Relaxed structures from a DFT study of Gd in place of Al at the 180° domain wall on (21-30) in wurtzite AlN

They can include metastable forms and reference structures, such as a clean host or a free molecule. Learned potentials proposed many of the starting structures, and made any amorphous part.

The defect with the wall at one place (Al107GdN108), relaxed in r2SCAN+rVV10:
216
Lattice="9.9454 0 0 0 8.2116 0 -0.0002 2.931 27.5021" pbc="T T T"
N 2.643 0.242 0.372
N 7.615 0.242 0.373
Al 4.556 0.252 0.378
Al 9.529 0.252 0.377
N 0.157 1.981 0.708
Al 2.071 1.97 0.712
N 5.128 1.981 0.711
Al 7.042 1.97 0.714
N 2.642 5.529 1.391
Al 4.56 5.53 1.4
N 7.613 5.529 1.392
Al 9.532 5.531 1.395
N 0.172 7.277 1.7
Al 2.057 7.272 1.694
N 5.144 7.277 1.704
Al 7.029 7.272 1.696
N 2.657 2.591 2.379
Al 4.545 2.588 2.377
N 7.629 2.591 2.38
Al 9.518 2.588 2.371
N 0.172 4.34 2.708
Al 2.062 4.346 2.709
N 5.143 4.34 2.718
Al 7.033 4.346 2.711
N 2.654 7.867 3.388
Al 4.549 7.868 3.396
N 7.626 7.868 3.389
Al 9.521 7.869 3.39
N 0.169 1.412 3.72
Al 2.065 1.411 3.728
N 5.141 1.413 3.73
Al 7.037 1.412 3.73
N 2.657 4.933 4.401
Al 4.551 4.931 4.409
N 7.627 4.933 4.403
Al 9.523 4.933 4.392
N 0.17 6.689 4.731
Al 2.068 6.691 4.737
N 5.142 6.69 4.742
Al 7.04 6.692 4.739
N 2.659 1.999 5.416
Al 4.554 1.999 5.421
N 7.63 2.001 5.418
Al 9.527 1.998 5.407
N 0.174 3.756 5.725
Al 2.07 3.758 5.747
N 5.144 3.757 5.757
Al 7.038 3.758 5.751
N 2.659 7.277 6.429
Al 4.555 7.277 6.434
N 7.631 7.279 6.43
Al 9.529 7.277 6.422
N 0.175 0.821 6.75
Al 2.071 0.824 6.765
N 5.146 0.825 6.773
Al 7.044 0.826 6.769
N 2.667 4.346 7.435
N 7.628 4.348 7.44
Al 9.526 4.348 7.401
Al 4.561 4.345 7.45
N 0.174 6.093 7.762
Al 2.072 6.099 7.776
N 5.146 6.106 7.787
Al 7.039 6.106 7.779
Al 9.539 1.41 8.437
N 2.661 1.41 8.458
Al 4.558 1.412 8.465
N 7.639 1.412 8.46
N 0.179 3.18 8.72
Al 2.074 3.172 8.779
N 5.155 3.169 8.804
Al 7.046 3.17 8.791
N 2.665 6.685 9.47
Al 4.554 6.689 9.483
N 7.636 6.692 9.471
Al 9.527 6.666 9.455
N 0.182 8.401 9.756
Al 2.071 8.438 9.806
N 5.155 8.446 9.819
Al 7.041 8.448 9.811
Al 9.538 3.774 10.399
N 2.696 3.772 10.464
Al 4.571 3.771 10.5
N 7.646 3.77 10.489
N 0.161 5.514 10.818
Al 2.087 5.505 10.805
N 5.136 5.517 10.815
Al 7.055 5.52 10.806
Al 9.542 9.038 11.398
N 0.26 2.509 11.531
N 2.68 9.027 11.472
Al 4.583 9.059 11.498
N 7.625 9.061 11.481
Al 2.136 2.556 11.765
N 5.164 2.591 11.847
Al 7.06 2.582 11.82
N 2.176 6.111 12.591
Al 5.227 6.137 12.59
N 7.127 6.149 12.576
Al 0.26 6.211 12.587
Al 2.742 7.849 12.936
N 4.653 7.859 12.946
Al 7.729 7.87 12.938
N 9.652 7.952 12.927
Gd 0.02 3.158 13.6
N 2.329 3.151 13.551
Al 5.229 3.181 13.632
N 7.25 3.185 13.639
Al 2.787 4.922 13.912
N 4.684 4.947 13.942
Al 7.66 5.035 13.965
N 9.512 5.253 13.996
N 2.153 8.447 14.623
Al 5.228 8.43 14.625
N 7.106 8.414 14.626
Al 0.253 8.389 14.684
Al 2.78 1.991 14.944
N 4.683 1.99 14.976
Al 7.649 1.939 15.057
N 9.496 1.788 15.227
N 2.161 5.502 15.622
Al 5.213 5.524 15.665
N 7.094 5.525 15.683
Al 0.259 5.552 15.687
Al 2.736 7.271 15.986
N 4.626 7.281 15.993
Al 7.72 7.272 16.011
N 9.612 7.26 16.064
N 2.154 2.569 16.65
Al 5.21 2.584 16.691
N 7.089 2.587 16.716
Al 0.25 2.535 16.752
Al 2.728 4.335 16.994
N 4.621 4.343 17.006
Al 7.705 4.339 17.011
N 9.611 4.32 16.999
Al 0.252 7.867 17.726
N 2.149 7.857 17.684
Al 5.221 7.863 17.686
N 7.119 7.868 17.694
Al 2.737 9.615 18.024
N 4.627 9.617 18.032
Al 7.713 9.62 18.053
N 9.607 9.609 18.111
Al 0.248 4.923 18.703
N 2.145 4.924 18.69
Al 5.224 4.928 18.697
N 7.124 4.929 18.704
Al 2.739 6.683 19.035
N 4.636 6.686 19.037
Al 7.711 6.688 19.044
N 9.607 6.676 19.057
N 2.155 10.208 19.72
Al 5.223 10.207 19.722
N 7.117 10.209 19.735
Al 0.259 10.207 19.763
Al 2.741 3.756 20.048
N 4.637 3.756 20.05
Al 7.711 3.755 20.058
N 9.609 3.756 20.062
Al 0.254 7.271 20.742
N 2.152 7.273 20.728
Al 5.227 7.274 20.729
N 7.124 7.276 20.734
Al 2.744 9.031 21.07
N 4.638 9.031 21.071
Al 7.714 9.032 21.079
N 9.611 9.026 21.095
Al 0.257 4.345 21.749
N 2.154 4.343 21.74
Al 5.229 4.342 21.741
N 7.125 4.344 21.746
Al 2.744 6.1 22.079
N 4.64 6.099 22.079
Al 7.716 6.101 22.084
N 9.612 6.098 22.089
Al 0.258 9.619 22.775
N 2.156 9.621 22.761
Al 5.229 9.62 22.761
N 7.126 9.622 22.767
Al 2.747 3.169 23.089
N 4.642 3.169 23.091
Al 7.719 3.169 23.093
N 9.615 3.169 23.096
Al 0.26 6.688 23.774
N 2.157 6.686 23.769
Al 5.233 6.688 23.768
N 7.129 6.687 23.772
Al 2.75 8.443 24.105
N 4.644 8.444 24.11
Al 7.721 8.443 24.109
N 9.616 8.442 24.118
Al 0.264 3.755 24.788
N 2.154 3.76 24.779
Al 5.236 3.754 24.785
N 7.126 3.76 24.782
Al 2.752 5.512 25.122
N 4.641 5.509 25.117
Al 7.724 5.512 25.124
N 9.614 5.508 25.12
Al 0.269 9.04 25.807
N 2.154 9.035 25.796
Al 5.24 9.039 25.803
N 7.125 9.035 25.798
Al 2.738 10.783 26.098
N 4.657 10.784 26.105
Al 7.71 10.782 26.1
N 9.629 10.783 26.106
Al 0.255 6.13 26.785
N 2.169 6.119 26.787
Al 5.227 6.129 26.785
N 7.14 6.119 26.789
Al 2.742 7.848 27.12
Al 7.713 7.848 27.121
N 4.655 7.858 27.126
N 9.626 7.858 27.125

The defect with the wall at one place (Al107GdN108), relaxed in r2SCAN+rVV10:
216
Lattice="9.9454 0 0 0 8.2116 0 -0.0002 2.931 27.5021" pbc="T T T"
N 2.643 0.242 0.372
N 7.615 0.242 0.373
Al 4.556 0.252 0.378
Al 9.529 0.253 0.377
N 0.157 1.981 0.708
Al 2.071 1.97 0.713
N 5.129 1.982 0.711
Al 7.042 1.97 0.714
N 2.642 5.53 1.39
Al 4.56 5.53 1.399
N 7.613 5.53 1.391
Al 9.532 5.531 1.395
N 0.172 7.278 1.7
Al 2.057 7.273 1.695
N 5.144 7.278 1.704
Al 7.029 7.273 1.695
N 2.656 2.592 2.38
Al 4.545 2.589 2.376
N 7.628 2.592 2.38
Al 9.518 2.589 2.371
N 0.171 4.341 2.707
Al 2.061 4.347 2.709
N 5.143 4.341 2.717
Al 7.032 4.347 2.709
N 2.653 7.868 3.389
Al 4.548 7.87 3.395
N 7.625 7.869 3.388
Al 9.521 7.87 3.39
N 0.168 1.413 3.72
Al 2.064 1.412 3.728
N 5.14 1.414 3.729
Al 7.036 1.413 3.729
N 2.656 4.934 4.4
Al 4.55 4.933 4.407
N 7.626 4.934 4.401
Al 9.522 4.934 4.391
N 0.168 6.69 4.732
Al 2.067 6.692 4.738
N 5.141 6.692 4.742
Al 7.038 6.693 4.737
N 2.657 2.001 5.417
Al 4.553 2 5.42
N 7.628 2.002 5.417
Al 9.526 1.999 5.407
N 0.172 3.757 5.723
Al 2.068 3.76 5.746
Al 7.036 3.76 5.748
N 5.142 3.758 5.754
N 2.657 7.28 6.431
Al 4.553 7.28 6.433
N 7.629 7.282 6.428
Al 9.527 7.279 6.423
N 0.172 0.823 6.752
Al 2.068 0.826 6.767
N 5.144 0.827 6.773
Al 7.042 0.828 6.769
N 2.665 4.348 7.432
Al 4.557 4.347 7.445
Al 9.522 4.349 7.397
N 7.626 4.35 7.435
N 0.172 6.093 7.763
Al 2.071 6.1 7.78
N 5.142 6.107 7.785
Al 7.037 6.107 7.776
Al 9.538 1.412 8.442
N 2.658 1.415 8.461
Al 4.557 1.415 8.466
N 7.637 1.416 8.461
N 0.176 3.186 8.718
Al 2.071 3.179 8.78
N 5.152 3.174 8.799
Al 7.044 3.175 8.787
N 2.656 6.682 9.475
Al 4.55 6.695 9.476
N 7.63 6.69 9.466
Al 9.526 6.668 9.45
N 0.175 8.403 9.759
Al 2.069 8.439 9.803
Al 7.042 8.45 9.806
N 5.149 8.453 9.819
Al 9.536 3.771 10.397
N 2.689 3.781 10.462
Al 4.569 3.769 10.494
N 7.64 3.774 10.482
Al 2.069 5.519 10.849
N 5.144 5.524 10.831
Al 7.027 5.527 10.819
N 0.164 5.521 10.852
Al 9.534 9.018 11.427
N 0.254 2.501 11.522
N 2.687 9.013 11.496
Al 4.561 9.047 11.518
N 7.64 9.048 11.505
Al 2.135 2.561 11.757
N 5.159 2.59 11.838
Al 7.061 2.587 11.81
N 2.656 6.123 12.524
Al 4.575 6.145 12.509
N 7.563 6.156 12.482
Al 9.482 6.23 12.502
N 0.159 7.944 12.849
Al 7.024 7.884 12.849
Al 2.078 7.865 12.853
N 5.118 7.883 12.862
N 2.325 3.147 13.547
Gd 0.024 3.163 13.592
Al 5.237 3.183 13.623
N 7.247 3.179 13.63
Al 2.784 4.899 13.95
N 4.714 4.937 13.957
Al 7.639 5.02 13.983
N 9.526 5.231 14.034
N 2.171 8.445 14.647
Al 0.243 8.385 14.706
Al 5.208 8.438 14.657
N 7.113 8.415 14.654
Al 2.781 1.982 14.94
Al 7.656 1.932 15.049
N 4.679 1.995 14.972
N 9.5 1.789 15.22
N 2.164 5.5 15.632
Al 0.268 5.548 15.698
Al 5.22 5.523 15.664
N 7.094 5.529 15.689
Al 2.74 7.269 15.986
N 4.623 7.273 15.996
Al 7.727 7.273 16.009
N 9.615 7.255 16.073
N 2.158 2.568 16.648
Al 0.254 2.534 16.749
Al 5.214 2.586 16.689
N 7.094 2.587 16.71
Al 2.734 4.33 17.002
N 4.626 4.342 17.009
Al 7.711 4.337 17.014
N 9.616 4.317 17.008
Al 0.257 7.865 17.732
N 2.153 7.853 17.688
Al 5.227 7.86 17.689
N 7.122 7.865 17.696
Al 2.74 9.613 18.022
N 4.631 9.615 18.029
Al 7.715 9.619 18.05
N 9.611 9.607 18.109
Al 0.252 4.92 18.709
N 2.149 4.922 18.694
Al 5.229 4.926 18.699
N 7.127 4.928 18.705
Al 2.743 6.681 19.038
N 4.64 6.684 19.038
Al 7.714 6.686 19.046
N 9.61 6.674 19.061
N 2.158 10.206 19.72
Al 5.226 10.205 19.721
N 7.12 10.207 19.734
Al 0.262 10.206 19.762
Al 2.744 3.754 20.051
N 4.64 3.754 20.051
Al 7.715 3.753 20.059
N 9.612 3.753 20.066
Al 0.257 7.27 20.744
N 2.155 7.272 20.73
Al 5.231 7.272 20.73
N 7.127 7.274 20.735
Al 2.747 9.03 21.07
N 4.641 9.03 21.07
Al 7.716 9.031 21.078
N 9.614 9.025 21.095
N 2.156 4.342 21.742
Al 5.231 4.34 21.742
N 7.127 4.343 21.747
Al 0.259 4.343 21.752
Al 2.747 6.099 22.081
N 4.643 6.098 22.08
Al 7.718 6.099 22.084
N 9.614 6.097 22.091
Al 0.26 9.618 22.775
N 2.158 9.62 22.761
Al 5.231 9.619 22.761
N 7.128 9.621 22.766
Al 2.749 3.168 23.09
N 4.644 3.168 23.092
Al 7.721 3.168 23.093
N 9.617 3.167 23.098
Al 0.262 6.687 23.775
N 2.159 6.686 23.771
Al 5.234 6.687 23.769
N 7.13 6.686 23.773
Al 2.751 8.442 24.105
N 4.646 8.443 24.11
Al 7.723 8.442 24.108
N 9.618 8.442 24.118
Al 0.265 3.754 24.789
N 2.155 3.76 24.78
Al 5.237 3.754 24.786
N 7.127 3.76 24.782
Al 2.754 5.511 25.123
N 4.642 5.508 25.118
Al 7.726 5.511 25.125
N 9.615 5.508 25.121
Al 0.27 9.039 25.807
N 2.155 9.034 25.796
Al 5.242 9.039 25.803
N 7.126 9.035 25.797
Al 2.739 10.782 26.099
N 4.658 10.783 26.106
Al 7.711 10.782 26.1
N 9.63 10.783 26.107
Al 0.256 6.13 26.786
N 2.17 6.119 26.788
Al 5.228 6.13 26.785
N 7.141 6.119 26.789
Al 2.743 7.848 27.12
Al 7.713 7.848 27.121
N 4.656 7.858 27.125
N 9.627 7.858 27.125

The defect with the wall at one place (Al107GdN108), relaxed in r2SCAN+rVV10:
216
Lattice="9.9454 0 0 0 8.2116 0 -0.0002 2.931 27.5021" pbc="T T T"
N 2.648 0.242 0.374
N 7.619 0.242 0.375
Al 4.561 0.252 0.38
Al 9.532 0.252 0.379
N 0.161 1.981 0.71
Al 2.075 1.97 0.714
N 5.133 1.982 0.712
Al 7.046 1.97 0.715
N 2.645 5.53 1.392
Al 4.564 5.531 1.4
N 7.616 5.529 1.393
Al 9.535 5.531 1.397
N 0.175 7.278 1.702
Al 2.06 7.273 1.696
N 5.147 7.278 1.706
Al 7.032 7.273 1.698
N 2.659 2.592 2.381
Al 4.548 2.589 2.377
N 7.631 2.592 2.382
Al 9.521 2.59 2.372
N 0.174 4.341 2.709
Al 2.064 4.348 2.709
N 5.146 4.341 2.719
Al 7.035 4.347 2.712
N 2.656 7.869 3.39
Al 4.551 7.87 3.397
N 7.628 7.869 3.392
Al 9.523 7.87 3.392
N 0.17 1.413 3.721
Al 2.067 1.413 3.729
N 5.143 1.415 3.73
Al 7.039 1.413 3.731
N 2.659 4.936 4.4
Al 4.553 4.934 4.408
N 7.628 4.934 4.405
Al 9.524 4.935 4.393
N 0.17 6.691 4.734
Al 2.069 6.693 4.738
N 5.143 6.692 4.743
Al 7.041 6.693 4.742
N 2.659 2.003 5.417
Al 4.555 2.001 5.42
N 7.63 2.002 5.42
Al 9.527 2 5.407
N 0.173 3.758 5.726
Al 2.07 3.762 5.746
N 5.145 3.759 5.754
Al 7.039 3.76 5.753
N 2.659 7.283 6.43
Al 4.555 7.281 6.435
N 7.631 7.28 6.435
Al 9.529 7.28 6.425
N 0.174 0.824 6.751
Al 2.07 0.829 6.766
N 5.145 0.828 6.772
Al 7.042 0.828 6.771
Al 4.56 4.349 7.443
N 7.627 4.348 7.444
N 2.666 4.352 7.431
Al 9.523 4.351 7.4
N 0.174 6.095 7.765
Al 2.072 6.105 7.777
N 5.145 6.107 7.787
Al 7.04 6.105 7.786
Al 9.536 1.412 8.438
N 2.658 1.421 8.46
Al 4.557 1.417 8.463
N 7.637 1.413 8.463
N 0.172 3.186 8.72
Al 2.068 3.185 8.777
N 5.155 3.175 8.795
Al 7.047 3.171 8.8
N 2.662 6.693 9.47
Al 4.56 6.694 9.479
N 7.632 6.685 9.483
Al 9.528 6.669 9.455
N 0.173 8.408 9.757
Al 2.067 8.447 9.801
Al 7.042 8.45 9.811
N 5.15 8.454 9.812
Al 9.531 3.767 10.4
N 2.691 3.796 10.453
Al 4.572 3.781 10.477
N 7.627 3.751 10.508
N 0.164 5.521 10.847
Al 2.071 5.531 10.83
N 5.158 5.53 10.841
Al 7.05 5.517 10.843
Al 9.522 9.027 11.421
N 0.287 2.501 11.522
N 2.689 9.023 11.494
Al 4.563 9.028 11.509
N 7.624 9.042 11.511
Al 2.133 2.574 11.747
N 5.1 2.592 11.847
Al 6.999 2.579 11.873
N 2.681 6.149 12.509
Al 4.555 6.136 12.529
Al 9.518 6.205 12.536
N 7.626 6.096 12.554
Al 2.065 7.888 12.84
N 0.14 7.957 12.837
N 5.137 7.873 12.853
Al 7.051 7.86 12.859
N 2.533 3.197 13.53
Al 4.542 3.198 13.539
Gd 9.755 3.184 13.542
N 7.454 3.139 13.598
Al 6.991 4.911 13.891
Al 2.153 5.035 13.904
N 5.061 4.95 13.89
N 0.271 5.261 13.936
N 2.156 8.432 14.647
Al 5.215 8.458 14.642
Al 0.236 8.377 14.697
N 7.119 8.413 14.655
Al 7.663 1.927 15.04
Al 2.718 1.962 14.996
N 4.62 1.987 14.977
N 9.545 1.795 15.216
N 2.237 5.527 15.718
Al 5.193 5.529 15.687
N 7.114 5.508 15.67
Al 0.314 5.562 15.742
Al 7.718 7.248 15.993
Al 2.767 7.286 16.005
N 4.643 7.291 15.992
N 9.601 7.246 16.061
N 2.15 2.577 16.679
Al 5.22 2.58 16.667
N 7.1 2.576 16.698
Al 0.255 2.539 16.753
Al 2.763 4.329 17.028
N 4.644 4.331 17.017
Al 7.716 4.332 16.994
N 9.62 4.32 17.003
Al 0.254 7.868 17.725
N 2.154 7.865 17.696
Al 5.239 7.865 17.691
N 7.13 7.855 17.69
Al 2.747 9.616 18.04
N 4.639 9.619 18.027
Al 7.716 9.612 18.044
N 9.61 9.608 18.109
Al 0.258 4.918 18.713
N 2.155 4.921 18.711
Al 5.244 4.923 18.704
N 7.139 4.921 18.698
Al 2.746 6.683 19.041
N 4.646 6.682 19.035
Al 7.722 6.681 19.041
N 9.619 6.673 19.057
N 2.163 10.208 19.731
Al 5.233 10.205 19.72
N 7.125 10.204 19.73
Al 0.266 10.203 19.764
Al 7.721 3.75 20.055
Al 2.751 3.754 20.062
N 4.647 3.753 20.055
N 9.618 3.751 20.067
Al 0.264 7.269 20.743
N 2.161 7.272 20.734
Al 5.236 7.271 20.729
N 7.133 7.27 20.732
Al 2.753 9.029 21.076
N 4.647 9.028 21.07
Al 7.721 9.028 21.076
N 9.618 9.023 21.096
Al 5.238 4.339 21.745
N 7.134 4.34 21.745
Al 0.264 4.341 21.753
N 2.161 4.341 21.75
Al 2.752 6.099 22.084
N 4.648 6.097 22.08
Al 7.724 6.097 22.083
N 9.62 6.096 22.091
Al 0.265 9.617 22.776
N 2.163 9.62 22.766
Al 5.237 9.618 22.761
N 7.134 9.619 22.765
Al 2.754 3.167 23.095
N 4.649 3.166 23.094
Al 7.726 3.166 23.093
N 9.622 3.166 23.1
Al 0.267 6.686 23.775
N 2.164 6.685 23.773
Al 5.24 6.686 23.769
N 7.136 6.685 23.773
Al 2.756 8.441 24.108
N 4.651 8.442 24.111
Al 7.728 8.441 24.109
N 9.623 8.44 24.12
Al 0.27 3.753 24.791
N 2.16 3.759 24.784
Al 5.243 3.753 24.787
N 7.132 3.759 24.782
Al 2.759 5.511 25.125
N 4.647 5.508 25.119
Al 7.731 5.51 25.125
N 9.619 5.507 25.122
Al 0.274 9.039 25.809
N 2.159 9.034 25.798
Al 5.246 9.039 25.805
N 7.13 9.034 25.798
Al 2.744 10.781 26.102
N 4.662 10.783 26.108
Al 7.715 10.781 26.101
N 9.634 10.782 26.109
Al 0.26 6.13 26.787
N 2.174 6.119 26.79
Al 5.232 6.129 26.786
N 7.145 6.118 26.79
Al 2.747 7.848 27.122
Al 7.717 7.847 27.122
N 4.66 7.858 27.127
N 9.63 7.857 27.127

The defect with the wall at one place (Al107GdN108), relaxed in r2SCAN+rVV10:
216
Lattice="9.9454 0 0 0 8.2116 0 -0.0002 2.931 27.5021" pbc="T T T"
N 2.648 0.242 0.375
N 7.619 0.241 0.373
Al 4.561 0.253 0.381
Al 9.533 0.253 0.378
N 0.16 1.982 0.71
Al 2.074 1.97 0.715
N 5.133 1.983 0.713
Al 7.047 1.97 0.715
N 2.644 5.529 1.393
Al 4.562 5.531 1.402
N 7.615 5.529 1.392
Al 9.534 5.531 1.398
N 0.173 7.278 1.702
Al 2.058 7.273 1.696
N 5.146 7.279 1.707
Al 7.031 7.273 1.696
N 2.656 2.592 2.382
Al 4.545 2.589 2.378
N 7.628 2.591 2.382
Al 9.518 2.589 2.373
N 0.171 4.341 2.712
Al 2.061 4.347 2.711
N 5.143 4.341 2.72
Al 7.032 4.346 2.712
N 2.651 7.868 3.391
Al 4.546 7.869 3.397
N 7.623 7.868 3.391
Al 9.519 7.869 3.392
N 0.165 1.413 3.724
Al 2.061 1.412 3.731
N 5.137 1.414 3.732
Al 7.033 1.412 3.731
N 2.651 4.934 4.404
Al 4.546 4.932 4.41
N 7.622 4.933 4.405
Al 9.518 4.933 4.397
N 0.163 6.69 4.735
Al 2.062 6.692 4.739
N 5.136 6.691 4.744
Al 7.034 6.692 4.741
N 2.65 2 5.42
Al 4.546 1.999 5.421
N 7.622 2 5.42
Al 9.519 1.999 5.41
N 0.164 3.757 5.733
Al 2.061 3.759 5.75
N 5.136 3.757 5.756
Al 7.03 3.759 5.753
N 2.649 7.28 6.432
Al 4.545 7.279 6.435
N 7.621 7.279 6.434
Al 9.519 7.278 6.425
N 0.163 0.823 6.756
Al 2.059 0.826 6.769
N 5.134 0.826 6.775
Al 7.031 0.826 6.771
N 2.652 4.347 7.438
Al 4.546 4.345 7.446
N 7.616 4.347 7.443
Al 9.512 4.348 7.41
N 0.162 6.095 7.767
Al 2.06 6.102 7.779
N 5.133 6.104 7.787
Al 7.028 6.104 7.784
Al 9.521 1.41 8.443
N 2.645 1.416 8.464
Al 4.543 1.414 8.466
N 7.622 1.412 8.463
N 0.158 3.18 8.736
Al 2.053 3.178 8.787
N 5.137 3.173 8.799
Al 7.031 3.171 8.796
N 2.647 6.689 9.47
Al 4.544 6.69 9.478
N 7.618 6.686 9.478
Al 9.513 6.673 9.455
N 0.158 8.414 9.769
Al 2.055 8.443 9.809
N 5.136 8.448 9.816
Al 7.03 8.448 9.812
Al 9.519 3.762 10.419
N 2.66 3.784 10.469
Al 4.538 3.775 10.482
N 7.611 3.754 10.5
N 0.147 5.522 10.838
Al 2.052 5.527 10.83
N 5.14 5.526 10.84
Al 7.034 5.519 10.835
Al 9.516 9.029 11.435
N 2.661 9.012 11.503
Al 4.539 9.022 11.508
N 7.61 9.045 11.509
N 0.255 2.517 11.586
Al 2.105 2.57 11.789
N 5.058 2.585 11.844
Al 6.948 2.578 11.831
N 2.659 6.136 12.506
Al 4.533 6.128 12.524
N 7.615 6.103 12.541
Al 9.517 6.181 12.527
N 0.146 7.94 12.859
Al 2.045 7.877 12.875
N 5.153 7.871 12.876
Al 7.039 7.871 12.882
N 2.566 3.167 13.566
Al 4.509 3.177 13.571
N 7.348 3.165 13.558
Gd 9.573 3.167 13.591
Al 6.937 4.943 13.861
Al 2.14 4.998 13.895
N 5.022 4.956 13.895
N 0.258 5.213 13.92
N 2.663 8.417 14.554
Al 4.556 8.45 14.556
Al 9.54 8.4 14.61
N 7.608 8.459 14.57
N 5.033 1.989 14.937
Al 6.942 1.956 14.91
Al 2.142 1.935 14.973
N 0.274 1.786 15.134
N 7.113 5.502 15.647
N 2.233 5.52 15.709
Al 5.198 5.532 15.687
Al 0.319 5.57 15.72
Al 7.693 7.23 16.015
Al 2.771 7.257 16.03
N 4.681 7.276 16.021
N 9.597 7.236 16.066
N 2.247 2.6 16.739
Al 5.199 2.59 16.72
N 7.126 2.575 16.678
Al 0.327 2.558 16.787
Al 2.791 4.344 17.034
N 4.665 4.348 17.028
Al 7.733 4.321 16.97
N 9.637 4.318 16.986
Al 0.27 7.875 17.699
N 2.167 7.873 17.694
Al 5.258 7.865 17.695
N 7.141 7.862 17.691
Al 7.732 9.622 18.017
Al 2.781 9.616 18.057
N 4.663 9.609 18.052
N 9.622 9.614 18.085
Al 0.272 4.928 18.703
N 2.168 4.934 18.714
Al 5.265 4.934 18.711
N 7.161 4.925 18.683
Al 2.76 6.689 19.047
N 4.659 6.687 19.043
Al 7.741 6.685 19.037
N 9.636 6.685 19.047
N 2.174 10.208 19.739
Al 5.256 10.208 19.733
N 7.147 10.207 19.719
Al 0.277 10.205 19.754
Al 7.737 3.754 20.046
Al 2.763 3.758 20.06
N 4.662 3.757 20.054
N 9.634 3.756 20.056
Al 0.276 7.273 20.737
N 2.174 7.278 20.736
Al 5.249 7.275 20.733
N 7.146 7.273 20.727
Al 2.765 9.033 21.082
N 4.661 9.032 21.077
Al 7.734 9.032 21.069
N 9.63 9.027 21.089
Al 0.276 4.344 21.747
N 2.173 4.345 21.749
Al 5.249 4.343 21.746
N 7.146 4.343 21.738
Al 2.763 6.101 22.085
N 4.659 6.1 22.082
Al 7.735 6.1 22.08
N 9.631 6.099 22.085
Al 0.274 9.62 22.772
N 2.172 9.623 22.77
Al 5.248 9.621 22.766
N 7.144 9.622 22.761
Al 2.763 3.17 23.095
N 4.659 3.17 23.095
Al 7.735 3.17 23.089
N 9.631 3.169 23.095
Al 0.275 6.688 23.772
N 2.171 6.687 23.773
Al 5.248 6.689 23.771
N 7.144 6.686 23.77
Al 2.763 8.443 24.111
N 4.658 8.444 24.113
Al 7.735 8.443 24.106
N 9.63 8.443 24.116
Al 0.275 3.755 24.788
N 2.166 3.761 24.784
Al 5.249 3.755 24.788
N 7.139 3.76 24.779
Al 2.764 5.512 25.126
N 4.653 5.51 25.119
Al 7.736 5.512 25.123
N 9.625 5.509 25.12
Al 0.278 9.04 25.808
N 2.163 9.035 25.799
Al 5.25 9.04 25.807
N 7.135 9.034 25.796
Al 2.747 10.783 26.101
N 4.666 10.785 26.109
Al 7.719 10.782 26.099
N 9.638 10.784 26.107
Al 0.262 6.131 26.786
N 2.176 6.119 26.79
Al 5.234 6.131 26.787
N 7.148 6.118 26.789
Al 2.748 7.848 27.123
Al 7.719 7.848 27.121
N 4.662 7.86 27.129
N 9.633 7.859 27.127
